Relaxed crystal structures

PbI2 (R-3m), relaxed in vdW-DF-cx:
{"group": "R-3m", "cell": {"a": 4.521, "c": 21.326}, "sites": [["Pb", "3a", 0, 0, 0], ["I", "6c", 0, 0, 0.2443]]}

PbBr2 (R-3m), relaxed in vdW-DF-cx:
{"group": "R-3m", "cell": {"a": 4.386, "c": 19.131}, "sites": [["Pb", "3a", 0, 0, 0], ["Br", "6c", 0, 0, 0.2453]]}

PbBr2 (Fm-3m), relaxed in vdW-DF-cx:
{"group": "Fm-3m", "cell": {"a": 7.299}, "sites": [["Pb", "4a", 0, 0, 0], ["Br", "8c", 0.25, 0.25, 0.25]]}

RaPbBr4 (R-3m), relaxed in vdW-DF-cx:
{"group": "R-3m", "cell": {"a": 5.367, "c": 25.86}, "sites": [["Pb", "3a", 0, 0, 0], ["Ra", "3b", 0, 0, 0.5], ["Br", "6c", 0, 0, 0.12], ["Br", "6c", 0, 0, 0.3687]]}

BaPbI4 (R-3m), relaxed in vdW-DF-cx:
{"group": "R-3m", "cell": {"a": 5.671, "c": 27.531}, "sites": [["Pb", "3a", 0, 0, 0], ["Ba", "3b", 0, 0, 0.5], ["I", "6c", 0, 0, 0.1213], ["I", "6c", 0, 0, 0.3707]]}

PbBr2 (R-3m), relaxed in vdW-DF-cx:
{"group": "R-3m", "cell": {"a": 4.379, "c": 38.303}, "sites": [["Pb", "6c", 0, 0, 0.4167], ["Br", "6c", 0, 0, 0.1276], ["Br", "6c", 0, 0, 0.294]]}

RaPbBr4 (R-3m), relaxed in r2SCAN:
{"group": "R-3m", "cell": {"a": 5.43, "c": 26.153}, "sites": [["Pb", "3a", 0, 0, 0], ["Ra", "3b", 0, 0, 0.5], ["Br", "6c", 0, 0, 0.1196], ["Br", "6c", 0, 0, 0.3687]]}
